Relaxed structures from a DFT study of these cases:
- an O vacancy with added N near the interface of amorphous Al2O3 on amorphous InGaZnO4
- an O vacancy near the interface of amorphous Al2O3 on amorphous InGaZnO4

They can include metastable forms and reference structures, such as a clean host or a free molecule. Learned potentials proposed many of the starting structures, and made any amorphous part.

A periodic cell (Al52Ga20In20NO157Zn20, charge +3, net moment 2 μB), relaxed in r2SCAN:
270
Lattice="11 0 0 0 11 0 0 0 25.6374" pbc="T T T"
O 7.606 9.49 0.232
Ga 8.333 3.764 0.32
O 0.308 9.926 0.261
In 2.614 3.955 0.515
Zn 7.01 0.268 0.718
Zn 3.588 0.534 0.688
O 5.72 7.185 0.656
Ga 5.729 5.304 1.09
O 9.005 5.343 1.095
In 3.604 7.509 1.106
In 9.44 9.098 1.059
O 5.898 3.241 1.192
In 10.983 6.153 1.181
O 1.423 7.728 1.171
O 3.876 5.378 1.377
O 9.125 2.67 1.609
Zn 0.025 2.912 1.648
O 3.365 9.823 1.629
O 3.139 2.2 1.655
O 0.456 0.988 1.757
Zn 1.488 9.654 1.859
O 0.968 4.488 2.2
O 5.847 0.294 2.383
O 8.789 10.642 2.438
Ga 5.793 2.13 2.584
O 9.659 7.568 2.555
O 6.419 5.576 2.884
Zn 8.469 5.848 2.934
Ga 10.365 0.333 3.061
O 4.309 7.704 3.123
Ga 2.854 2.026 3.439
Zn 8.841 2.909 3.487
O 0.397 9.759 3.502
In 4.288 9.893 3.515
O 7.156 2.121 3.846
O 1.028 6.724 3.772
O 4.595 2.713 3.908
Zn 4.967 4.724 3.935
Ga 1.358 4.881 3.987
Ga 10.734 8.023 3.995
In 7.359 10.933 4.11
O 2.957 0.394 4.232
O 9.367 4.57 4.249
Zn 2.849 7.152 4.261
In 6.038 7.335 4.314
O 1.67 3.02 4.38
O 10.115 1.5 4.467
O 6.018 9.401 4.525
O 3.216 5.226 4.622
O 7.95 6.942 4.989
Zn 1.606 10.228 5.012
O 2.946 8.851 5.15
O 8.766 10.06 5.425
Ga 5.724 2.449 5.485
O 6.148 4.265 5.538
Zn 0.127 2.958 5.62
O 10.698 8.193 5.817
O 6.57 0.916 5.949
O 0.856 4.876 5.923
In 8.244 5.025 5.904
O 5.125 6.83 6.198
In 9.764 0.552 6.402
In 2.806 4.053 6.399
In 8.664 8.27 6.579
O 4.168 2.381 6.652
Zn 0.285 6.515 6.678
O 0.812 10.77 6.715
In 3.857 8.262 6.932
O 9.745 2.623 7.021
Zn 2.762 0.892 7.067
O 1.533 2.508 7.174
O 9.405 6.309 7.309
Zn 5.652 5.336 7.351
O 4.147 10.358 7.364
O 1.742 7.615 7.585
In 6.286 10.81 7.639
Ga 0.753 9.21 7.736
O 7.412 4.468 7.779
O 7.041 8.838 7.811
O 8.382 0.444 8.043
O 3.994 4.546 8.168
In 8.046 2.564 8.408
O 10.06 9.017 8.524
Ga 4.351 2.632 8.605
O 6.05 1.861 8.688
In 0.234 3.034 8.714
Zn 8.609 5.557 8.92
O 4.191 8.226 9.037
O 3.277 1.087 9.116
O 1.869 9.698 9.26
Ga 3.819 10.116 9.284
O 9.436 3.864 9.549
O 5.931 5.995 9.528
Zn 2.147 7.617 9.566
In 6.298 8.113 9.614
O 10.865 1.208 9.662
In 9.319 10.886 9.799
O 5.656 10.325 9.917
Zn 1.565 0.476 9.978
O 1.597 3.867 10.053
Ga 4.358 5.191 10.113
Ga 9.909 7.885 10.074
O 8.257 7.039 10.161
O 0.387 6.888 10.339
O 4.374 3.33 10.424
Zn 6.143 1.296 10.564
O 8.107 1.513 10.55
O 3.03 6.38 10.774
O 9.713 9.393 11.15
Ga 2.743 2.938 11.252
Zn 6.988 5.788 11.358
In 9.147 3.014 11.488
O 3.433 9.296 11.543
In 1.1 5.305 11.56
O 2.103 1.272 11.655
O 5.137 5.681 12.027
Ga 4.247 7.35 11.957
O 5.99 8.226 11.954
Zn 5.119 10.219 12.072
O 5.282 1.154 12.226
O 10.883 3.511 12.343
O 8.024 4.54 12.323
O 2.632 4.104 12.669
Ga 2.336 9.141 13.032
Ga 9.968 9.391 12.977
Ga 1.086 1.039 13.108
O 10.348 0.234 13.177
Zn 4.316 4.571 13.449
O 0.583 8.457 13.385
O 0.425 5.7 13.543
O 3.356 7.655 13.532
Ga 6.053 1.78 13.739
O 7.913 2.091 13.738
Ga 6.787 8.469 13.721
O 8.587 8.491 13.709
O 6.022 10.139 13.938
O 5.913 3.622 14.019
Al 7.721 4.03 13.999
O 1.99 10.689 13.954
Al 0.124 4.024 14.076
O 0.779 2.299 14.377
Al 0.646 7.079 14.572
In 9.647 1.478 14.739
O 9.454 3.748 14.855
O 7.503 5.589 14.955
O 5.845 7.644 15.241
O 4.192 5.726 15.26
Al 3.767 7.561 15.337
O 3.61 9.454 15.344
O 5.191 1.272 15.354
Al 5.1 10.479 15.381
O 2.052 6.851 15.591
O 10.328 7.234 15.721
Al 2.135 10.394 15.737
O 3.122 3.406 15.768
Al 5.88 5.716 15.81
O 0.766 4.29 15.88
Al 2.519 5.103 16.01
Al 8.72 6.475 15.975
N 9.078 10.592 15.971
Al 1.474 2.544 16.107
O 2.288 1.002 16.341
Al 4.638 2.713 16.377
O 0.644 9.587 16.36
O 8.297 8.152 16.507
O 7.999 10.998 16.461
O 10.611 1.952 16.598
Al 9.982 8.824 16.577
Al 9.813 3.6 16.736
O 5.792 4.073 16.7
O 5.631 9.743 16.889
Al 6.607 8.216 16.974
O 8.93 5.132 17.141
O 8.071 2.757 17.215
O 3.98 7.638 17.311
O 6.644 6.351 17.384
Al 7.285 4.335 17.616
O 2.845 10.18 17.748
O 2.519 5.239 17.791
O 4.343 1.957 17.941
Al 4.282 9.256 17.934
Al 7.899 1.204 17.971
O 1.598 2.635 18.06
Al 1.149 9.603 18.126
Al 2.696 1.091 18.191
Al 2.786 6.858 18.383
O 10.334 3.536 18.521
O 10.216 9.09 18.454
O 1.416 7.945 18.589
O 6.503 0.522 18.7
Al 10.938 1.817 18.661
Al 1.232 4.328 18.7
O 0.922 0.225 18.815
O 9.374 0.821 18.805
O 6.786 8.476 18.758
O 0.16 5.737 18.896
Al 7.246 6.762 19.171
O 7.535 4.724 19.328
Al 9.491 5.043 19.28
O 8.997 6.836 19.34
Al 10.758 7.404 19.32
Al 5.14 1.515 19.517
O 4.599 9.317 19.693
Al 9.521 10.29 19.677
O 3.376 0.896 19.918
Al 6.416 9.935 19.865
O 3.508 6.718 19.982
O 0.508 1.933 20.442
O 1.941 4.252 20.372
O 5.998 6.363 20.371
O 6.047 2.792 20.469
O 8.045 10.165 20.536
Al 1.032 0.212 20.731
Al 6.188 4.607 20.833
Al 4.903 7.737 20.81
O 2.108 9.758 20.831
O 5.598 0.34 20.914
O 9.825 4.71 20.987
O 0.158 7.477 21.029
Al 3.801 10.461 20.996
Al 3.004 5.475 21.123
O 10.521 10.333 21.065
Al 1.347 3.002 21.511
O 6.266 8.764 21.486
O 4.428 4.555 21.662
Al 1.714 8.186 21.809
Al 6.643 1.647 21.859
Al 0.11 5.783 21.881
O 3.654 8.271 22.033
O 1.876 6.297 22.197
Al 7.642 9.611 22.184
O 8.31 2.336 22.27
O 7.232 4.854 22.324
Al 8.909 4.193 22.43
O 1.041 0.486 22.529
O 2.737 2.456 22.522
O 0.504 3.997 22.665
O 3.902 10.934 22.792
Al 10.658 10.246 22.887
O 7.025 0.098 23.031
Al 4.186 3.364 22.954
O 9.123 9.082 23.008
O 9.825 5.944 23.129
O 5.65 2.391 23.152
Al 2.504 0.859 23.332
O 0.825 8.879 23.295
O 5.063 6.452 23.564
Al 6.615 5.772 23.725
Al 4.179 7.918 23.667
Al 9.314 7.467 23.797
Al 5.387 10.838 23.782
Al 8.755 1.728 23.896
O 10.051 0.538 24.194
O 9.362 3.546 24.218
O 7.611 7.182 24.208
O 5.392 9.13 24.273
Al 0.147 3.949 24.36
O 4.105 3.487 24.714
O 2.863 8.043 24.797
O 2.18 0.53 24.986
Al 5.758 2.649 25.047
Al 1.084 8.406 25.04
O 6.73 4.619 25.109
O 7.547 1.962 25.198
O 1.041 5.166 25.239
Al 6.59 8.232 25.226
O 5.243 0.819 25.266
O 10.312 7.675 25.25
O 0.635 2.588 25.362
Al 0.482 0.756 25.524

A periodic cell (Al52Ga20In20NO157Zn20, charge +3, net moment 2 μB), relaxed in r2SCAN:
270
Lattice="11 0 0 0 11 0 0 0 25.6374" pbc="T T T"
O 7.615 9.489 0.23
Ga 8.343 3.764 0.319
O 0.322 9.926 0.256
In 2.624 3.956 0.509
Zn 7.029 0.27 0.725
Zn 3.609 0.534 0.698
O 5.729 7.179 0.65
Ga 5.737 5.299 1.087
O 9.011 5.344 1.094
In 3.616 7.508 1.104
In 9.451 9.102 1.056
O 5.908 3.243 1.187
In 10.99 6.154 1.188
O 1.435 7.727 1.17
O 3.884 5.377 1.375
O 9.137 2.671 1.605
Zn 0.036 2.913 1.646
O 3.373 9.821 1.628
O 3.147 2.204 1.653
O 0.465 0.989 1.756
Zn 1.496 9.655 1.86
O 0.975 4.488 2.197
O 5.846 0.298 2.377
O 8.789 10.652 2.425
Ga 5.794 2.135 2.581
O 9.656 7.572 2.551
O 6.422 5.576 2.882
Zn 8.468 5.851 2.933
Ga 10.365 0.34 3.056
O 4.313 7.703 3.121
Ga 2.853 2.032 3.437
Zn 8.845 2.916 3.482
O 0.391 9.761 3.494
In 4.289 9.894 3.516
O 7.162 2.127 3.834
O 1.021 6.726 3.759
O 4.595 2.72 3.901
Zn 4.964 4.732 3.933
Ga 1.355 4.883 3.985
Ga 10.728 8.026 3.994
In 7.36 10.94 4.103
O 2.955 0.396 4.223
O 9.364 4.575 4.249
Zn 2.843 7.153 4.246
In 6.039 7.337 4.316
O 1.665 3.021 4.379
O 10.114 1.503 4.463
O 6.021 9.404 4.52
O 3.21 5.23 4.617
O 7.949 6.945 4.989
Zn 1.601 10.232 5.002
O 2.937 8.851 5.136
O 8.764 10.066 5.42
Ga 5.709 2.458 5.483
O 6.141 4.27 5.536
Zn 0.118 2.967 5.62
O 10.692 8.197 5.814
O 6.557 0.923 5.928
O 0.847 4.884 5.912
In 8.237 5.025 5.906
O 5.118 6.831 6.194
In 9.759 0.56 6.401
In 2.794 4.062 6.398
O 4.148 2.382 6.64
In 8.657 8.276 6.579
Zn 0.272 6.516 6.679
O 0.811 10.775 6.703
In 3.84 8.258 6.92
O 9.727 2.633 7.013
Zn 2.735 0.902 7.054
O 1.514 2.522 7.173
O 9.395 6.311 7.31
O 4.138 10.362 7.339
Zn 5.643 5.346 7.362
O 1.729 7.617 7.578
In 6.274 10.817 7.613
Ga 0.742 9.213 7.726
O 7.401 4.471 7.78
O 7.022 8.849 7.796
O 8.366 0.443 8.031
O 3.98 4.545 8.162
In 8.032 2.565 8.407
O 10.048 9.023 8.512
Ga 4.332 2.632 8.595
O 6.03 1.855 8.667
In 0.212 3.035 8.719
Zn 8.597 5.558 8.925
O 4.171 8.236 9.023
O 3.257 1.085 9.1
O 1.86 9.697 9.25
Ga 3.803 10.127 9.246
O 5.904 6.006 9.513
O 10.859 1.185 9.612
O 9.417 3.864 9.555
Zn 2.131 7.621 9.562
In 6.273 8.122 9.594
In 9.301 10.89 9.794
O 5.621 10.326 9.929
Zn 1.551 0.469 9.979
O 1.582 3.858 10.055
Ga 4.344 5.186 10.117
O 8.239 7.066 10.13
Ga 9.896 7.894 10.066
O 0.367 6.888 10.336
O 4.353 3.323 10.413
Zn 6.126 1.295 10.545
O 8.087 1.521 10.522
O 3.003 6.376 10.764
O 9.725 9.402 11.148
Ga 2.728 2.929 11.254
Zn 6.957 5.878 11.366
In 9.075 3.038 11.508
In 1.072 5.296 11.552
O 3.402 9.265 11.56
O 2.085 1.262 11.656
Ga 4.219 7.344 11.948
O 5.991 8.164 11.92
O 5.097 5.661 12.011
Zn 5.061 10.238 12.044
O 5.251 1.181 12.204
O 10.845 3.509 12.331
O 8.024 4.642 12.305
O 2.608 4.096 12.67
Ga 9.951 9.384 12.982
Ga 1.063 1.023 13.109
Ga 2.315 9.114 13.056
O 10.331 0.226 13.189
O 0.558 8.44 13.425
Zn 4.286 4.583 13.453
O 3.347 7.631 13.542
O 7.911 2.189 13.554
O 0.422 5.685 13.552
Ga 6.05 1.832 13.689
Ga 6.767 8.459 13.686
O 8.567 8.463 13.68
O 5.939 10.102 13.867
O 5.903 3.659 14.031
Al 7.711 4.084 13.957
O 1.961 10.67 13.963
Al 0.117 4.007 14.06
O 0.783 2.301 14.363
Al 0.629 7.051 14.595
In 9.579 1.511 14.697
O 9.441 3.741 14.844
O 7.503 5.605 14.947
O 5.845 7.652 15.23
O 5.207 1.281 15.308
O 4.195 5.72 15.277
Al 3.769 7.553 15.34
Al 5.076 10.484 15.336
O 3.583 9.447 15.351
N 8.248 10.945 15.534
O 2.048 6.841 15.604
Al 2.1 10.382 15.744
O 3.118 3.396 15.769
Al 5.889 5.715 15.817
O 10.343 7.163 15.794
O 0.746 4.268 15.899
Al 2.518 5.091 16.017
Al 8.691 6.457 16.007
Al 1.462 2.52 16.099
O 2.294 0.988 16.339
Al 4.651 2.709 16.358
O 0.561 9.624 16.391
O 8.329 8.189 16.467
O 10.609 1.916 16.577
Al 9.861 3.585 16.717
O 5.805 4.073 16.712
Al 10.017 8.716 16.691
O 5.642 9.769 16.849
O 8.455 10.787 16.765
Al 6.632 8.251 16.942
O 8.925 5.085 17.136
O 8.083 2.685 17.199
O 6.696 6.388 17.346
O 3.993 7.639 17.308
Al 7.314 4.25 17.614
O 2.835 10.16 17.744
O 2.529 5.234 17.794
O 4.366 1.934 17.919
Al 4.299 9.264 17.912
Al 7.968 1.156 18.009
O 1.609 2.623 18.063
Al 2.712 1.088 18.186
Al 1.154 9.606 18.163
Al 2.797 6.858 18.375
O 10.351 3.525 18.516
O 10.226 9.076 18.515
O 1.41 7.931 18.57
O 6.534 0.503 18.697
Al 10.96 1.818 18.695
Al 1.249 4.318 18.703
O 6.804 8.486 18.731
O 0.932 0.224 18.838
O 9.406 0.869 18.937
O 0.172 5.723 18.911
Al 7.252 6.76 19.133
O 7.542 4.702 19.312
Al 9.499 5.024 19.276
O 9.005 6.819 19.309
Al 10.77 7.382 19.346
Al 5.167 1.5 19.501
O 4.615 9.314 19.677
Al 9.543 10.297 19.724
O 3.402 0.887 19.904
Al 6.435 9.925 19.86
O 3.513 6.722 19.976
O 6.007 6.358 20.337
O 1.963 4.249 20.373
O 0.544 1.934 20.465
O 6.06 2.782 20.46
O 8.058 10.142 20.55
Al 1.05 0.212 20.757
Al 6.201 4.602 20.816
Al 4.914 7.732 20.797
O 2.122 9.752 20.826
O 5.617 0.33 20.907
O 9.832 4.705 20.988
O 0.166 7.47 21.045
Al 3.822 10.456 20.99
Al 3.021 5.477 21.12
O 10.545 10.326 21.102
Al 1.378 3.009 21.522
O 6.276 8.749 21.48
O 4.445 4.554 21.651
Al 1.729 8.182 21.817
Al 6.654 1.64 21.855
Al 0.124 5.773 21.891
O 3.668 8.27 22.027
O 1.894 6.295 22.197
Al 7.647 9.596 22.194
O 8.319 2.331 22.269
O 7.24 4.855 22.311
Al 8.912 4.186 22.427
O 2.762 2.454 22.526
O 1.066 0.476 22.552
O 0.527 4.004 22.669
O 3.92 10.931 22.788
Al 10.673 10.241 22.913
O 7.035 0.09 23.031
Al 4.207 3.368 22.95
O 9.132 9.076 23.021
O 5.666 2.391 23.148
O 9.837 5.937 23.134
Al 2.531 0.859 23.343
O 0.84 8.87 23.302
O 5.073 6.444 23.551
Al 6.625 5.768 23.718
Al 4.193 7.913 23.663
Al 9.326 7.46 23.803
Al 5.401 10.833 23.785
Al 8.767 1.727 23.897
O 10.063 0.538 24.201
O 9.374 3.542 24.214
O 7.62 7.177 24.206
O 5.407 9.123 24.268
Al 0.155 3.954 24.361
O 4.121 3.491 24.71
O 2.878 8.037 24.794
O 2.202 0.533 24.995
Al 5.772 2.648 25.043
Al 1.099 8.399 25.045
O 6.743 4.615 25.1
O 7.56 1.96 25.198
O 1.048 5.17 25.24
Al 6.602 8.228 25.226
O 5.255 0.819 25.264
O 10.324 7.672 25.255
O 0.65 2.591 25.359
Al 0.5 0.758 25.526

A periodic cell (Al52Ga20In20NO157Zn20, charge +2, net moment 1 μB), relaxed in r2SCAN:
270
Lattice="11 0 0 0 11 0 0 0 25.6374" pbc="T T T"
O 7.618 9.499 0.234
Ga 8.352 3.774 0.318
O 0.327 9.939 0.258
In 2.624 3.966 0.499
Zn 7.017 0.279 0.71
Zn 3.602 0.547 0.692
O 5.749 7.194 0.684
Ga 5.738 5.308 1.097
O 9.015 5.352 1.106
In 3.621 7.515 1.101
In 9.455 9.111 1.059
O 5.901 3.249 1.198
In 10.994 6.164 1.189
O 1.439 7.738 1.174
O 3.884 5.388 1.366
O 3.139 2.217 1.646
O 9.136 2.68 1.613
Zn 0.035 2.922 1.643
O 3.382 9.827 1.616
O 0.464 0.998 1.755
Zn 1.504 9.665 1.86
O 0.975 4.495 2.201
O 5.859 0.301 2.377
O 8.804 10.647 2.442
Ga 5.815 2.137 2.592
O 9.661 7.579 2.559
O 6.419 5.566 2.898
Zn 8.473 5.853 2.946
Ga 10.379 0.341 3.064
O 4.306 7.699 3.123
Ga 2.856 2.031 3.429
Zn 8.852 2.909 3.492
O 0.406 9.762 3.502
In 4.298 9.889 3.506
O 1.024 6.724 3.771
O 7.172 2.115 3.857
O 4.599 2.705 3.907
Zn 4.97 4.715 3.957
Ga 1.357 4.877 3.99
Ga 10.736 8.03 4
In 7.366 10.929 4.114
O 2.953 0.384 4.186
O 9.36 4.572 4.258
Zn 2.846 7.149 4.258
In 6.033 7.323 4.322
O 1.667 3.012 4.38
O 10.121 1.497 4.476
O 6.031 9.387 4.5
O 3.211 5.221 4.623
O 7.943 6.93 5.003
Zn 1.62 10.237 5.012
O 2.949 8.85 5.144
O 8.767 10.057 5.435
Ga 5.693 2.431 5.506
Zn 0.122 2.953 5.633
O 6.134 4.243 5.557
O 10.686 8.183 5.821
O 6.513 0.877 5.934
O 0.846 4.871 5.912
In 8.233 5.008 5.919
O 5.111 6.817 6.2
In 9.756 0.554 6.419
In 2.791 4.047 6.407
In 8.652 8.263 6.595
O 4.13 2.359 6.653
Zn 0.265 6.5 6.681
O 0.804 10.76 6.706
In 3.84 8.252 6.936
O 9.718 2.627 7.024
Zn 2.716 0.879 7.109
O 1.502 2.511 7.185
O 9.396 6.29 7.321
Zn 5.643 5.34 7.387
O 4.106 10.344 7.377
O 1.726 7.598 7.57
Ga 0.728 9.192 7.724
In 6.247 10.798 7.65
O 7.407 4.458 7.789
O 7.015 8.822 7.81
O 8.347 0.435 8.037
O 3.972 4.53 8.165
In 8.031 2.555 8.433
O 10.031 8.99 8.507
Ga 4.32 2.621 8.61
O 6.026 1.862 8.674
In 0.207 3.021 8.743
Zn 8.607 5.533 8.941
O 4.168 8.207 9.037
O 3.246 1.073 9.127
O 1.831 9.671 9.249
Ga 3.784 10.089 9.31
O 5.91 5.972 9.511
O 10.848 1.147 9.579
O 9.408 3.834 9.591
Zn 2.114 7.587 9.553
In 6.273 8.096 9.621
In 9.28 10.867 9.795
O 5.635 10.328 9.886
Zn 1.537 0.44 9.998
O 1.578 3.853 10.063
Ga 4.348 5.172 10.136
Ga 9.89 7.869 10.079
O 8.238 7.023 10.165
O 0.36 6.856 10.326
O 4.349 3.311 10.422
Zn 6.112 1.279 10.549
O 8.08 1.495 10.548
O 3.005 6.364 10.757
O 9.712 9.387 11.137
Ga 2.724 2.921 11.27
Zn 6.976 5.783 11.384
O 3.378 9.336 11.51
In 9.092 2.977 11.558
In 1.078 5.282 11.578
O 2.038 1.271 11.656
Ga 4.213 7.333 11.941
O 5.925 8.229 11.881
O 5.113 5.665 12.01
Zn 5.077 10.217 12.069
O 5.247 1.154 12.204
O 10.869 3.451 12.349
O 8.023 4.552 12.356
O 2.63 4.104 12.667
Ga 2.257 9.128 12.989
Ga 9.898 9.386 12.982
Ga 1.001 1.04 13.105
O 10.275 0.228 13.193
O 0.51 8.437 13.374
Zn 4.303 4.59 13.495
O 0.373 5.662 13.538
O 3.25 7.626 13.466
O 8.505 8.469 13.645
Ga 6.043 1.791 13.707
O 7.91 2.071 13.727
Ga 6.709 8.42 13.705
O 5.995 10.135 13.901
O 1.929 10.677 13.919
O 5.911 3.619 13.983
Al 7.708 4.047 14.044
Al 0.08 3.985 14.091
O 0.745 2.272 14.403
Al 0.584 7.048 14.569
In 9.583 1.414 14.837
O 9.429 3.715 14.872
O 7.499 5.587 14.998
O 5.684 7.55 14.996
O 5.147 1.287 15.299
O 4.147 5.683 15.277
Al 3.757 7.535 15.268
O 3.576 9.442 15.289
Al 5.023 10.502 15.3
O 2.015 6.831 15.554
O 10.27 7.23 15.716
Al 2.116 10.382 15.692
O 3.092 3.385 15.767
Al 5.863 5.837 15.845
O 0.737 4.271 15.89
Al 2.495 5.092 16.006
O 9.239 10.54 15.956
Al 1.463 2.521 16.119
Al 8.619 6.495 16.098
O 2.283 0.972 16.334
Al 4.636 2.733 16.36
O 0.682 9.558 16.353
O 8.308 8.192 16.527
Al 10.009 8.857 16.519
O 10.617 1.949 16.641
Al 9.842 3.615 16.746
O 5.771 4.083 16.686
N 8.147 10.801 16.719
O 5.566 9.848 16.84
O 8.09 2.807 17.205
O 9.007 5.139 17.195
Al 7.152 9.253 17.195
O 3.944 7.612 17.271
O 6.774 6.249 17.39
Al 7.272 4.388 17.606
O 2.491 5.236 17.785
O 2.879 10.159 17.766
O 4.365 1.937 17.918
Al 4.306 9.197 17.9
Al 7.956 1.25 17.953
O 1.63 2.621 18.065
Al 1.168 9.607 18.116
Al 2.722 1.068 18.176
Al 2.767 6.857 18.361
O 10.393 3.553 18.541
O 10.214 9.132 18.453
O 1.409 7.954 18.6
O 6.556 0.54 18.727
Al 10.97 1.828 18.664
Al 1.222 4.323 18.706
O 0.945 0.223 18.819
O 6.933 8.663 18.806
O 9.396 0.899 18.894
O 0.179 5.756 18.959
Al 7.256 6.868 19.041
Al 9.484 5.056 19.258
O 8.995 6.861 19.308
Al 10.751 7.43 19.319
O 7.567 4.667 19.351
Al 5.158 1.536 19.5
O 4.653 9.314 19.68
Al 9.537 10.336 19.7
O 3.4 0.897 19.913
O 3.524 6.737 19.956
Al 6.438 10.013 19.971
O 6.048 6.434 20.288
O 1.977 4.249 20.366
O 0.549 1.936 20.452
O 6.035 2.813 20.477
O 8.079 10.255 20.62
Al 1.062 0.219 20.729
Al 6.256 4.654 20.767
Al 4.924 7.757 20.792
O 2.137 9.761 20.84
O 5.602 0.375 20.939
O 9.826 4.737 20.983
O 0.142 7.512 21.038
Al 3.816 10.469 20.987
Al 3.023 5.492 21.094
O 10.559 10.334 21.077
Al 1.381 3.015 21.509
O 6.286 8.804 21.518
O 4.466 4.613 21.651
Al 0.111 5.802 21.849
Al 1.72 8.191 21.798
Al 6.653 1.688 21.856
O 3.679 8.263 22.028
O 1.882 6.309 22.163
Al 7.673 9.637 22.232
O 8.319 2.361 22.271
O 7.248 4.889 22.309
Al 8.919 4.208 22.418
O 1.074 0.493 22.536
O 2.776 2.478 22.52
O 0.52 4.003 22.656
O 3.92 10.936 22.795
Al 4.219 3.409 22.935
Al 10.69 10.258 22.89
O 9.152 9.097 23.04
O 7.044 0.127 23.066
O 9.857 5.952 23.139
O 5.672 2.424 23.159
Al 2.535 0.881 23.332
O 0.849 8.885 23.3
O 5.088 6.469 23.607
Al 6.637 5.78 23.724
Al 4.197 7.931 23.666
Al 9.341 7.472 23.803
Al 5.401 10.849 23.787
Al 8.759 1.737 23.893
O 10.068 0.557 24.193
O 9.371 3.56 24.219
O 7.635 7.19 24.215
Al 0.154 3.973 24.347
O 5.406 9.142 24.288
O 4.122 3.518 24.703
O 2.88 8.049 24.797
O 2.199 0.556 24.986
Al 5.769 2.67 25.045
Al 1.102 8.414 25.042
O 6.747 4.626 25.112
O 7.561 1.976 25.205
O 1.05 5.183 25.239
Al 6.604 8.233 25.232
O 5.25 0.839 25.265
O 10.331 7.683 25.262
O 0.645 2.61 25.358
Al 0.497 0.774 25.517
